Relaxed structures from a DFT study of these cases:
- HfCl4 adsorbed on a full inhibitor layer of butanethiol (bound by BuSH + OH* → C4H9S* + H2O; 5.2 per nm²) on amorphous InGaZnO4 with 6.9 OH per nm²
- the reaction [C4H9S]* + HfCl4 → Cl* + [C4H9S]HfCl3 at a full inhibitor layer of butanethiol (bound by BuSH + OH* → C4H9S* + H2O; 5.2 per nm²) on amorphous InGaZnO4 with 6.9 OH per nm²
- the reaction HfCl4 → HfCl3* + Cl* at a full inhibitor layer of butanethiol (bound by BuSH + OH* → C4H9S* + H2O; 5.2 per nm²) on amorphous InGaZnO4 with 6.9 OH per nm²
- the reaction O-H* + HfCl4 → O-HfCl3* + HCl at a full inhibitor layer of butanethiol (bound by BuSH + OH* → C4H9S* + H2O; 5.2 per nm²) on amorphous InGaZnO4 with 6.9 OH per nm²
- HfCl4 adsorbed on a full inhibitor layer of butanethiol (bound by BuSH + OH* → C4H9S* + H2O; 5.2 per nm²), less one molecule per cell, on amorphous InGaZnO4 with 6.9 OH per nm²
- the reaction HfCl4 → HfCl3* + Cl* at a full inhibitor layer of butanethiol (bound by BuSH + OH* → C4H9S* + H2O; 5.2 per nm²), less one molecule per cell, on amorphous InGaZnO4 with 6.9 OH per nm²
- the reaction O-H* + HfCl4 → O-HfCl3* + HCl at a full inhibitor layer of butanethiol (bound by BuSH + OH* → C4H9S* + H2O; 5.2 per nm²), less one molecule per cell, on amorphous InGaZnO4 with 6.9 OH per nm²
- the reaction [C4H9S]* + HfCl4 → Cl* + [C4H9S]HfCl3 at a full inhibitor layer of butanethiol (bound by BuSH + OH* → C4H9S* + H2O; 5.2 per nm²), less one molecule per cell, on amorphous InGaZnO4 with 6.9 OH per nm²

They can include metastable forms and reference structures, such as a clean host or a free molecule. Learned potentials proposed many of the starting structures, and made any amorphous part.

A slab (C20Ga12H54In12O50S5Zn12), relaxed in r2SCAN+rVV10 with the first 49 atoms held:
165
Lattice="10.829 0 0 0.3179 10.7511 0 0 0 32.5" pbc="T T F"
H 6.159 1.301 6.038
H 9.985 6.903 6
O 6.706 1.677 6.732
H 1.831 8.44 6.737
O 10.09 6.826 6.95
O 8.868 9.608 7.05
H 6.772 5.285 7.134
O 2.513 8.651 7.381
H 3.297 10.146 7.561
Zn 3.717 7.121 7.902
Zn 6.086 3.032 8.03
O 6.423 4.947 7.963
O 2.601 5.678 8.016
In 7.698 0.346 8.124
Zn 0.766 6.134 8.088
Ga 9.493 8.29 8.071
O 3.888 10.652 8.162
O 5.386 7.717 8.442
O 4.489 2.702 9.114
O 0.259 7.92 9.051
O 1.716 3.176 9.243
Zn 1.709 9.127 9.236
Ga 4.83 9.322 9.173
O 7.258 2.042 9.269
In 2.622 1.39 9.402
H 9.552 5.044 9.396
O 10.501 5.272 9.447
O 6.345 10.305 9.376
O 8.415 7.617 9.45
In 3.377 4.463 9.578
In 6.727 6.307 9.645
O 9.246 10.389 9.787
O 0.994 0.127 9.881
O 3.435 8.629 10.243
In 5.629 1.426 10.6
O 8.09 4.944 10.619
O 4.987 5.459 10.582
Ga 10.218 0.599 10.681
O 9.913 2.411 10.734
Zn 8.079 2.971 10.749
In 10.23 7.105 10.838
In 7.68 9.351 10.783
In 0.573 3.853 10.89
O 3.678 0.929 11.12
O 2.184 5.177 11.183
Zn 4.381 7.154 11.381
O 6.287 7.765 11.385
O 6.467 2.804 11.964
Zn 2.419 8.977 11.968
O 0.605 8.476 11.796
O 6.613 0.12 11.956
O 10.377 5.427 12.194
Zn 5.663 4.577 12.316
O 8.804 8.275 12.31
O 1.555 2.375 12.362
O 10.013 0.29 12.52
Ga 8.654 4.912 12.584
Ga 2.967 1.229 12.773
O 3.347 7.441 12.96
Ga 10.267 9.269 13.009
Ga 7.135 7.602 13.145
In 2.365 5.505 13.226
O 7.085 5.734 13.156
O 2.76 10.288 13.345
O 8.767 3.117 13.359
In 10.662 2.175 13.509
In 6.62 1.374 13.558
O 4.181 4.566 13.653
O 4.403 1.628 13.869
O 5.95 8.797 14.014
Zn 4.06 8.824 14.205
H 0.935 7.382 14.538
O 11.018 8.864 14.614
O 0.74 3.803 14.729
O 1.262 6.455 14.719
Ga 4.574 3.213 14.835
O 7.653 0.129 14.885
O 9.04 5.179 14.901
O 8.133 7.911 14.934
O 6.441 3.013 14.957
Zn 1.618 10.142 15.019
O 0.249 0.987 15.19
Ga 8.182 3.541 15.196
Ga 7.038 9.372 15.414
Ga 10.843 5.348 15.578
Zn 9.133 0.735 15.98
Ga 8.291 6.471 16.041
Zn 10.132 8.556 16.296
S 3.358 9.458 16.314
O 9.215 2.613 16.351
H 2.815 7.105 16.356
In 0.704 2.577 16.563
S 3.451 2.761 16.736
O 9.984 6.745 16.729
C 3.066 7.83 17.128
H 5.575 0.828 17.335
O 0.554 4.608 17.259
S 6.818 5.435 17.298
O 9.841 10.123 17.286
H 4.447 4.769 17.615
H 4.039 7.568 17.558
S 6.619 9.278 17.572
H 7.317 0.723 17.67
H 2.674 4.843 17.654
H 1.078 8.322 17.784
H 10.603 10.481 17.797
C 6.335 0.331 17.942
C 3.541 4.218 17.857
H 10.785 4.919 17.945
C 1.987 7.862 18.194
H 1.708 6.824 18.415
S 0.747 1.277 18.673
H 8.204 4.096 18.723
H 8.756 5.784 18.708
C 7.88 5.135 18.787
H 9.378 2.266 18.867
H 3.938 0.597 19.208
H 2.613 9.622 19.249
C 3.548 3.761 19.306
C 6.071 0.585 19.415
H 2.777 2.999 19.462
H 4.507 3.28 19.533
H 6.029 7.16 19.514
C 2.354 8.585 19.478
H 6.187 1.665 19.583
C 10.206 2.114 19.563
H 4.918 9.818 19.738
C 4.688 0.149 19.87
H 10.562 3.097 19.891
H 3.251 8.121 19.906
H 6.842 0.092 20.02
H 2.316 5.353 20.044
C 7.14 5.412 20.086
H 4.026 5.731 20.052
H 7.636 7.5 20.089
H 0.321 9.03 20.07
H 6.25 4.774 20.151
C 3.304 4.93 20.255
C 6.757 6.873 20.279
H 9.325 0.351 20.402
C 1.214 8.554 20.485
C 9.752 1.295 20.759
H 0.95 7.526 20.752
H 7.802 5.094 20.903
H 7.892 2.357 20.968
C 4.392 0.519 21.315
H 10.618 1.031 21.377
H 1.475 9.082 21.404
H 4.451 1.601 21.464
H 3.39 0.199 21.609
C 8.726 2.042 21.605
C 3.38 4.512 21.716
C 6.203 7.165 21.665
H 5.918 8.214 21.763
H 2.67 3.708 21.925
H 5.317 6.56 21.875
H 5.108 0.055 21.999
H 9.18 2.96 21.994
H 4.378 4.141 21.969
H 7.728 0.285 22.388
H 3.155 5.344 22.386
H 6.941 6.945 22.441
C 8.198 1.199 22.758
H 7.455 1.741 23.346
H 9.008 0.904 23.43

A slab (C20Cl4Ga12H54HfIn12O50S5Zn12), relaxed in r2SCAN+rVV10 with the first 49 atoms held:
170
Lattice="10.829 0 0 0.3179 10.7511 0 0 0 35" pbc="T T F"
H 6.159 1.301 6.038
H 9.985 6.903 6
O 6.706 1.677 6.732
H 1.831 8.44 6.737
O 10.09 6.826 6.95
O 8.868 9.608 7.05
H 6.772 5.285 7.134
O 2.513 8.651 7.381
H 3.297 10.146 7.561
Zn 3.717 7.121 7.902
Zn 6.086 3.032 8.03
O 6.423 4.947 7.963
O 2.601 5.678 8.016
In 7.698 0.346 8.124
Zn 0.766 6.134 8.088
Ga 9.493 8.29 8.071
O 3.888 10.652 8.162
O 5.386 7.717 8.442
O 4.489 2.702 9.114
O 0.259 7.92 9.051
O 1.716 3.176 9.243
Zn 1.709 9.127 9.236
Ga 4.83 9.322 9.173
O 7.258 2.042 9.269
In 2.622 1.39 9.402
H 9.552 5.044 9.396
O 10.501 5.272 9.447
O 6.345 10.305 9.376
O 8.415 7.617 9.45
In 3.377 4.463 9.578
In 6.727 6.307 9.645
O 9.246 10.389 9.787
O 0.994 0.127 9.881
O 3.435 8.629 10.243
In 5.629 1.426 10.6
O 8.09 4.944 10.619
O 4.987 5.459 10.582
Ga 10.218 0.599 10.681
O 9.913 2.411 10.734
Zn 8.079 2.971 10.749
In 10.23 7.105 10.838
In 7.68 9.351 10.783
In 0.573 3.853 10.89
O 3.678 0.929 11.12
O 2.184 5.177 11.183
Zn 4.381 7.154 11.381
O 6.287 7.765 11.385
O 6.467 2.804 11.964
Zn 2.419 8.977 11.968
O 0.603 8.454 11.835
O 6.694 0.171 11.939
O 10.358 5.432 12.215
O 1.502 2.313 12.334
Zn 5.672 4.585 12.312
O 8.795 8.269 12.323
O 9.983 0.281 12.514
Ga 8.624 4.888 12.53
Ga 2.958 1.221 12.782
O 3.342 7.423 12.96
Ga 10.244 9.269 13.005
O 7.109 5.742 13.129
In 2.372 5.509 13.216
Ga 7.126 7.602 13.162
O 2.731 10.281 13.335
In 10.599 2.136 13.504
O 8.781 3.242 13.496
O 4.134 4.487 13.534
In 6.657 1.411 13.563
O 4.391 1.625 13.898
O 5.978 8.955 13.878
Zn 4.116 8.679 14.264
H 0.82 7.396 14.488
O 0.781 3.759 14.609
O 1.125 6.457 14.641
O 10.932 8.864 14.661
Ga 4.566 3.246 14.819
O 7.756 0.142 14.855
O 6.427 3.023 14.944
O 8.069 7.908 15.001
Zn 1.613 10.144 14.994
O 0.243 0.969 15.207
O 8.943 5.359 15.229
Ga 10.761 5.209 15.304
Ga 7.016 9.444 15.318
Ga 8.095 3.635 15.464
Cl 5.502 6.455 15.701
Zn 9.187 0.709 16.042
Zn 9.749 8.491 16.06
O 9.323 2.587 16.297
Ga 7.742 6.442 16.287
S 3.312 9.417 16.269
In 0.732 2.644 16.544
H 2.275 7.249 16.466
S 3.401 3.016 16.732
H 6.577 1.196 16.885
H 4.855 0.819 17.077
O 0.451 4.832 17.073
C 2.815 7.89 17.161
H 3.758 7.405 17.416
O 8.861 7.45 17.431
C 5.844 0.697 17.521
H 2.753 5.204 17.504
S 6.459 9.628 17.472
O 9.702 10.006 17.459
S 7.174 4.608 17.634
H 4.509 4.95 17.61
C 3.534 4.509 17.804
H 10.669 5.094 17.773
H 10.469 10.46 17.911
H 1.149 8.803 18.187
H 9.265 3.7 18.313
C 2.024 8.181 18.416
S 0.879 1.158 18.493
H 5.776 2.338 18.83
C 8.574 4.385 18.803
H 1.622 7.229 18.776
C 5.888 1.252 18.927
H 9.029 5.369 18.935
Hf 8.604 8.7 19.007
H 3.112 9.858 19.142
H 6.882 1.085 19.345
C 3.398 4.116 19.262
H 2.459 3.581 19.425
H 3.839 0.965 19.493
H 4.197 3.417 19.526
C 2.871 8.851 19.485
H 3.825 8.316 19.56
H 0.441 3.241 19.66
C 4.833 0.694 19.867
C 0.264 2.185 19.884
H 2.629 6.004 19.936
H 5.2 10.352 19.856
H 10.021 2.026 19.954
H 4.38 5.9 19.962
H 7.893 2.777 20.077
Cl 6.68 7.911 20.131
C 8.195 3.824 20.169
C 3.462 5.338 20.172
Cl 10.081 7.289 20.241
Cl 9.1 10.564 20.431
H 6.181 4.505 20.521
H 9.13 3.821 20.74
H 1.236 9.403 20.799
C 2.213 8.92 20.853
C 7.172 4.597 20.98
H 7.423 5.657 20.958
H 2.019 1.998 21.116
C 0.943 1.799 21.184
H 0.835 0.722 21.339
C 5.022 1.181 21.295
H 4.999 2.273 21.35
H 2.052 7.924 21.27
C 3.403 4.971 21.648
H 2.835 9.483 21.553
H 5.985 0.849 21.69
H 4.233 4.321 21.93
H 2.475 4.444 21.882
H 4.24 0.8 21.955
H 0.372 3.619 22.197
H 3.45 5.861 22.278
C 0.344 2.537 22.377
C 7.143 4.118 22.426
H 10.115 2.269 22.467
H 6.937 3.048 22.493
H 8.11 4.298 22.904
H 6.386 4.646 23.008
H 2.128 2.494 23.609
C 1.075 2.209 23.672
H 1.034 1.137 23.877
H 0.636 2.73 24.523

A slab (C20Cl4Ga12H54HfIn12O50S5Zn12), relaxed in r2SCAN+rVV10 with the first 49 atoms held:
170
Lattice="10.829 0 0 0.3179 10.7511 0 0 0 35" pbc="T T F"
H 6.159 1.301 6.038
H 9.985 6.903 6
O 6.706 1.677 6.732
H 1.831 8.44 6.737
O 10.09 6.826 6.95
O 8.868 9.608 7.05
H 6.772 5.285 7.134
O 2.513 8.651 7.381
H 3.297 10.146 7.561
Zn 3.717 7.121 7.902
Zn 6.086 3.032 8.03
O 6.423 4.947 7.963
O 2.601 5.678 8.016
In 7.698 0.346 8.124
Zn 0.766 6.134 8.088
Ga 9.493 8.29 8.071
O 3.888 10.652 8.162
O 5.386 7.717 8.442
O 4.489 2.702 9.114
O 0.259 7.92 9.051
O 1.716 3.176 9.243
Zn 1.709 9.127 9.236
Ga 4.83 9.322 9.173
O 7.258 2.042 9.269
In 2.622 1.39 9.402
H 9.552 5.044 9.396
O 10.501 5.272 9.447
O 6.345 10.305 9.376
O 8.415 7.617 9.45
In 3.377 4.463 9.578
In 6.727 6.307 9.645
O 9.246 10.389 9.787
O 0.994 0.127 9.881
O 3.435 8.629 10.243
In 5.629 1.426 10.6
O 8.09 4.944 10.619
O 4.987 5.459 10.582
Ga 10.218 0.599 10.681
O 9.913 2.411 10.734
Zn 8.079 2.971 10.749
In 10.23 7.105 10.838
In 7.68 9.351 10.783
In 0.573 3.853 10.89
O 3.678 0.929 11.12
O 2.184 5.177 11.183
Zn 4.381 7.154 11.381
O 6.287 7.765 11.385
O 6.467 2.804 11.964
Zn 2.419 8.977 11.968
O 0.598 8.457 11.811
O 6.671 0.154 11.946
O 10.361 5.44 12.225
O 1.502 2.382 12.337
Zn 5.661 4.58 12.311
O 8.791 8.275 12.331
O 9.941 0.296 12.512
Ga 8.623 4.899 12.53
Ga 2.925 1.224 12.766
O 3.312 7.376 12.948
Ga 10.26 9.279 12.983
O 7.101 5.744 13.135
In 2.33 5.46 13.218
Ga 7.125 7.611 13.154
O 2.523 10.367 13.263
In 10.609 2.132 13.5
O 8.782 3.245 13.492
O 4.118 4.472 13.528
In 6.601 1.387 13.565
O 4.368 1.61 13.881
O 5.93 8.901 13.91
H 0.868 7.403 14.514
Zn 4.201 8.197 14.463
O 0.759 3.774 14.619
O 10.929 8.86 14.637
O 1.173 6.469 14.695
Ga 4.54 3.225 14.806
O 7.671 0.133 14.9
O 6.408 3.014 14.94
O 8.021 7.898 15.014
Zn 1.608 10.156 14.971
O 0.203 0.973 15.225
O 8.951 5.366 15.186
Ga 10.769 5.242 15.316
Ga 8.101 3.629 15.391
Ga 6.948 9.425 15.356
Cl 5.374 6.405 15.701
Zn 9.141 0.718 16.023
Zn 9.748 8.491 16.017
S 3.326 9.387 16.185
O 9.273 2.595 16.315
Ga 7.764 6.44 16.256
In 0.663 2.664 16.559
S 3.354 2.974 16.706
H 6.299 1.148 16.851
O 0.424 4.843 17.084
H 2.957 5.296 17.235
H 4.663 0.627 17.294
O 8.905 7.43 17.384
H 2.142 7.602 17.352
O 9.738 10.016 17.426
C 5.709 0.622 17.604
S 7.153 4.65 17.566
H 3.901 7.566 17.56
C 3.022 8.213 17.569
S 6.487 9.576 17.558
C 3.491 4.491 17.733
H 4.552 4.733 17.755
H 10.68 5.152 17.796
H 10.513 10.489 17.861
S 0.82 1.151 18.481
H 9.154 3.712 18.506
H 5.591 2.318 18.826
C 8.471 4.495 18.838
H 8.99 5.456 18.889
C 2.914 8.937 18.899
H 3.589 9.795 18.894
C 5.889 1.27 18.96
Hf 8.767 8.699 18.955
H 1.908 9.334 19.033
C 2.964 4.24 19.15
H 6.949 1.281 19.22
H 2.684 3.188 19.272
H 2.053 4.829 19.303
Cl 10.715 7.624 19.814
H 4.011 0.758 19.853
H 0.587 3.079 19.922
C 0.274 2.035 19.99
H 10.016 1.996 20.046
H 4.404 5.586 20.022
H 2.692 7.099 19.99
H 4.331 7.741 19.96
C 5.077 0.643 20.085
H 4.838 3.901 20.124
C 3.278 8.022 20.06
H 5.59 10.315 20.118
H 7.593 3.113 20.242
C 7.862 4.173 20.199
C 3.995 4.591 20.217
Cl 7.113 7.509 20.158
H 6.937 4.742 20.323
Cl 8.949 10.554 20.464
H 1.997 1.419 21.114
H 0.652 0.292 21.173
C 0.904 1.357 21.195
H 9.755 4.006 21.224
H 9.017 5.591 21.321
C 8.799 4.52 21.351
C 3.041 8.669 21.417
C 5.382 1.24 21.453
H 5.202 2.317 21.472
H 3.594 9.607 21.506
C 3.416 4.53 21.621
H 1.981 8.887 21.563
H 6.426 1.07 21.724
H 2.594 5.243 21.735
H 3.023 3.533 21.841
H 4.76 0.786 22.227
H 3.365 8.013 22.228
H 4.169 4.764 22.376
C 0.447 1.955 22.52
H 0.663 3.03 22.535
H 10.188 1.856 22.601
H 7.955 3.083 22.742
C 8.189 4.15 22.696
H 7.259 4.7 22.861
H 8.866 4.381 23.52
H 0.902 0.208 23.718
C 1.121 1.278 23.705
H 2.208 1.392 23.653
H 0.786 1.701 24.654

A slab (C20Ga12H54In12O50S5Zn12), relaxed in r2SCAN+rVV10 with the first 49 atoms held:
165
Lattice="10.829 0 0 0.3179 10.7511 0 0 0 32.5" pbc="T T F"
H 6.159 1.301 6.038
H 9.985 6.903 6
O 6.706 1.677 6.732
H 1.831 8.44 6.737
O 10.09 6.826 6.95
O 8.868 9.608 7.05
H 6.772 5.285 7.134
O 2.513 8.651 7.381
H 3.297 10.146 7.561
Zn 3.717 7.121 7.902
Zn 6.086 3.032 8.03
O 6.423 4.947 7.963
O 2.601 5.678 8.016
In 7.698 0.346 8.124
Zn 0.766 6.134 8.088
Ga 9.493 8.29 8.071
O 3.888 10.652 8.162
O 5.386 7.717 8.442
O 4.489 2.702 9.114
O 0.259 7.92 9.051
O 1.716 3.176 9.243
Zn 1.709 9.127 9.236
Ga 4.83 9.322 9.173
O 7.258 2.042 9.269
In 2.622 1.39 9.402
H 9.552 5.044 9.396
O 10.501 5.272 9.447
O 6.345 10.305 9.376
O 8.415 7.617 9.45
In 3.377 4.463 9.578
In 6.727 6.307 9.645
O 9.246 10.389 9.787
O 0.994 0.127 9.881
O 3.435 8.629 10.243
In 5.629 1.426 10.6
O 8.09 4.944 10.619
O 4.987 5.459 10.582
Ga 10.218 0.599 10.681
O 9.913 2.411 10.734
Zn 8.079 2.971 10.749
In 10.23 7.105 10.838
In 7.68 9.351 10.783
In 0.573 3.853 10.89
O 3.678 0.929 11.12
O 2.184 5.177 11.183
Zn 4.381 7.154 11.381
O 6.287 7.765 11.385
O 6.467 2.804 11.964
Zn 2.419 8.977 11.968
O 0.607 8.482 11.778
O 6.609 0.116 11.964
O 10.38 5.427 12.195
Zn 5.661 4.577 12.326
O 8.808 8.274 12.305
O 1.549 2.375 12.368
O 10.005 0.291 12.52
Ga 8.657 4.914 12.588
Ga 2.96 1.224 12.77
O 3.335 7.428 12.948
Ga 10.277 9.267 12.997
Ga 7.137 7.611 13.141
In 2.362 5.493 13.226
O 7.088 5.743 13.159
O 2.753 10.287 13.347
O 8.755 3.113 13.359
In 10.653 2.175 13.513
In 6.589 1.376 13.567
O 4.177 4.563 13.667
O 4.391 1.64 13.864
O 5.936 8.757 14.04
Zn 4.04 8.756 14.221
H 0.97 7.385 14.541
O 11.04 8.863 14.593
O 0.721 3.8 14.735
O 1.296 6.46 14.732
Ga 4.558 3.212 14.854
O 9.051 5.181 14.879
O 8.174 7.957 14.933
O 7.549 0.157 14.961
O 6.425 3.038 14.966
Zn 1.6 10.18 15.015
O 0.196 0.996 15.209
Ga 8.171 3.555 15.187
Ga 7.002 9.35 15.451
Ga 10.864 5.363 15.583
Zn 9.065 0.763 16.016
Ga 8.291 6.472 15.997
Zn 10.07 8.558 16.217
S 3.351 9.484 16.279
O 9.183 2.641 16.372
In 0.641 2.599 16.589
S 3.399 2.668 16.722
O 9.984 6.742 16.709
H 2.683 7.182 16.677
S 6.77 5.513 17.25
O 0.647 4.647 17.254
C 2.981 8.015 17.316
O 9.702 10.081 17.255
H 5.406 0.636 17.361
S 6.543 9.125 17.601
H 3.634 4.857 17.754
H 3.939 7.777 17.79
H 0.947 8.443 17.821
H 10.448 10.428 17.798
H 7.1 0.612 17.903
H 10.916 5.013 17.947
C 6.115 0.16 18.042
C 3.831 3.834 18.078
H 4.907 3.722 18.223
C 1.907 8.321 18.34
S 0.572 1.219 18.647
H 8.659 5.021 18.684
C 7.781 5.663 18.789
H 2.106 9.279 18.829
H 9.297 2.394 18.923
H 1.753 6.246 18.882
H 8.113 6.7 18.871
H 3.551 0.165 19.072
H 2.013 3.762 19.204
C 3.066 3.503 19.346
C 1.746 7.221 19.382
C 5.654 0.333 19.48
H 3.085 2.426 19.53
H 10.423 7.357 19.506
C 10.078 2.052 19.608
H 4.618 9.422 19.595
H 5.636 1.412 19.691
C 4.597 10.502 19.778
H 6.641 4.228 19.904
C 6.973 5.268 20.004
H 9.04 0.247 20.125
H 10.512 2.928 20.102
H 6.07 5.884 20.052
H 2.611 7.234 20.055
C 0.457 7.392 20.177
H 6.713 10.648 20.158
H 3.797 5.286 20.316
C 9.508 1.092 20.642
C 3.609 4.238 20.567
H 0.438 8.357 20.689
H 4.577 3.81 20.846
H 0.334 6.611 20.931
H 7.683 2.185 20.96
C 3.836 0.023 21.208
H 10.327 0.676 21.24
H 8.688 4.824 21.22
C 7.777 5.429 21.289
H 3.759 1.098 21.396
H 8.106 6.47 21.379
H 3.177 10.334 21.418
H 1.701 4.644 21.5
C 8.496 1.763 21.563
C 2.648 4.156 21.744
H 4.868 10.365 21.927
H 2.426 3.117 21.998
H 8.973 2.61 22.07
H 7.765 10.702 22.125
H 6.664 3.982 22.46
C 6.981 5.026 22.523
C 7.928 0.807 22.603
H 3.054 4.642 22.633
H 6.081 5.638 22.623
H 7.184 1.294 23.236
H 8.719 0.421 23.25
H 7.569 5.142 23.435

A slab (C20Ga12H54In12O50S5Zn12), relaxed in r2SCAN+rVV10 with the first 49 atoms held:
165
Lattice="10.829 0 0 0.3179 10.7511 0 0 0 32.5" pbc="T T F"
H 6.159 1.301 6.038
H 9.985 6.903 6
O 6.706 1.677 6.732
H 1.831 8.44 6.737
O 10.09 6.826 6.95
O 8.868 9.608 7.05
H 6.772 5.285 7.134
O 2.513 8.651 7.381
H 3.297 10.146 7.561
Zn 3.717 7.121 7.902
Zn 6.086 3.032 8.03
O 6.423 4.947 7.963
O 2.601 5.678 8.016
In 7.698 0.346 8.124
Zn 0.766 6.134 8.088
Ga 9.493 8.29 8.071
O 3.888 10.652 8.162
O 5.386 7.717 8.442
O 4.489 2.702 9.114
O 0.259 7.92 9.051
O 1.716 3.176 9.243
Zn 1.709 9.127 9.236
Ga 4.83 9.322 9.173
O 7.258 2.042 9.269
In 2.622 1.39 9.402
H 9.552 5.044 9.396
O 10.501 5.272 9.447
O 6.345 10.305 9.376
O 8.415 7.617 9.45
In 3.377 4.463 9.578
In 6.727 6.307 9.645
O 9.246 10.389 9.787
O 0.994 0.127 9.881
O 3.435 8.629 10.243
In 5.629 1.426 10.6
O 8.09 4.944 10.619
O 4.987 5.459 10.582
Ga 10.218 0.599 10.681
O 9.913 2.411 10.734
Zn 8.079 2.971 10.749
In 10.23 7.105 10.838
In 7.68 9.351 10.783
In 0.573 3.853 10.89
O 3.678 0.929 11.12
O 2.184 5.177 11.183
Zn 4.381 7.154 11.381
O 6.287 7.765 11.385
O 6.467 2.804 11.964
Zn 2.419 8.977 11.968
O 0.601 8.493 11.772
O 6.608 0.12 11.954
O 10.365 5.438 12.201
Zn 5.663 4.58 12.321
O 8.8 8.283 12.335
O 1.561 2.391 12.385
O 10.011 0.304 12.519
Ga 8.637 4.915 12.546
Ga 2.967 1.227 12.772
O 3.336 7.431 12.952
Ga 10.278 9.283 12.998
In 2.368 5.499 13.222
O 7.092 5.741 13.152
Ga 7.139 7.606 13.169
O 2.76 10.29 13.341
O 8.776 3.145 13.351
In 10.664 2.171 13.531
In 6.592 1.372 13.564
O 4.181 4.563 13.64
O 4.403 1.63 13.869
O 5.939 8.781 14.032
Zn 4.043 8.76 14.23
H 0.94 7.361 14.507
O 11.068 8.873 14.581
O 1.232 6.423 14.688
Ga 4.56 3.215 14.835
O 0.652 3.781 14.766
O 7.624 0.141 14.885
O 6.432 3.041 14.982
O 8.119 7.916 15.02
Zn 1.632 10.195 15.028
O 8.948 5.17 15.05
O 0.187 0.971 15.219
Ga 8.199 3.493 15.173
Ga 7.014 9.383 15.432
Ga 10.809 5.355 15.608
Zn 9.129 0.703 16.022
Ga 8.28 6.482 16.185
Zn 10.115 8.553 16.183
S 3.339 9.449 16.294
O 9.17 2.577 16.385
H 2.305 7.277 16.53
In 0.629 2.588 16.627
S 3.415 2.844 16.717
O 10.031 6.775 16.738
H 6.641 1.059 17.114
C 2.829 7.938 17.217
O 0.587 4.641 17.257
O 9.63 10.009 17.28
H 4.497 4.862 17.459
H 2.726 4.996 17.528
H 3.769 7.463 17.515
H 4.963 0.771 17.574
S 6.525 9.466 17.602
C 3.578 4.357 17.749
S 6.833 5.887 17.719
H 8.756 9.804 17.671
C 5.998 0.533 17.823
H 10.887 4.983 17.985
H 1.144 8.923 18.153
C 1.984 8.272 18.434
S 0.875 1.325 18.691
H 9.32 1.782 18.709
H 1.544 7.334 18.793
H 8.207 7.547 18.844
C 6.319 0.95 19.249
C 3.603 3.986 19.222
C 7.698 6.64 19.171
H 3.16 9.895 19.186
H 6.371 2.046 19.268
H 2.83 3.238 19.43
H 7.318 0.592 19.524
C 10.039 1.45 19.461
H 4.567 3.523 19.465
H 9.582 4.126 19.507
H 8.449 5.935 19.527
C 2.774 8.939 19.549
H 9.764 0.433 19.748
H 4.074 6.003 19.804
H 5.866 7.535 19.815
H 3.646 8.318 19.788
H 0.459 3.901 19.884
H 2.371 5.606 19.899
H 4.311 0.857 20.003
C 3.375 5.213 20.097
H 5.545 10.133 20.236
C 5.301 0.474 20.277
C 10.28 3.836 20.306
C 6.694 6.972 20.258
H 1.074 9.791 20.574
C 10.004 2.382 20.663
H 6.271 6.047 20.666
C 1.94 9.164 20.8
H 7.662 8.752 20.958
H 9.009 2.304 21.123
H 10.383 5.815 21.206
H 1.574 8.216 21.206
H 10.727 2.045 21.414
C 7.315 7.8 21.378
C 10.15 4.784 21.488
C 3.523 4.91 21.58
H 2.516 9.665 21.581
C 5.66 0.919 21.687
H 5.723 2.009 21.747
H 4.526 4.538 21.806
H 8.203 7.291 21.768
H 2.812 4.139 21.891
H 9.136 4.772 21.898
H 6.631 0.515 21.99
H 5.432 8.565 22.135
H 3.348 5.797 22.191
H 10.834 4.5 22.292
H 4.919 0.588 22.416
C 6.327 8.059 22.507
H 6.007 7.121 22.968
H 6.762 8.685 23.287
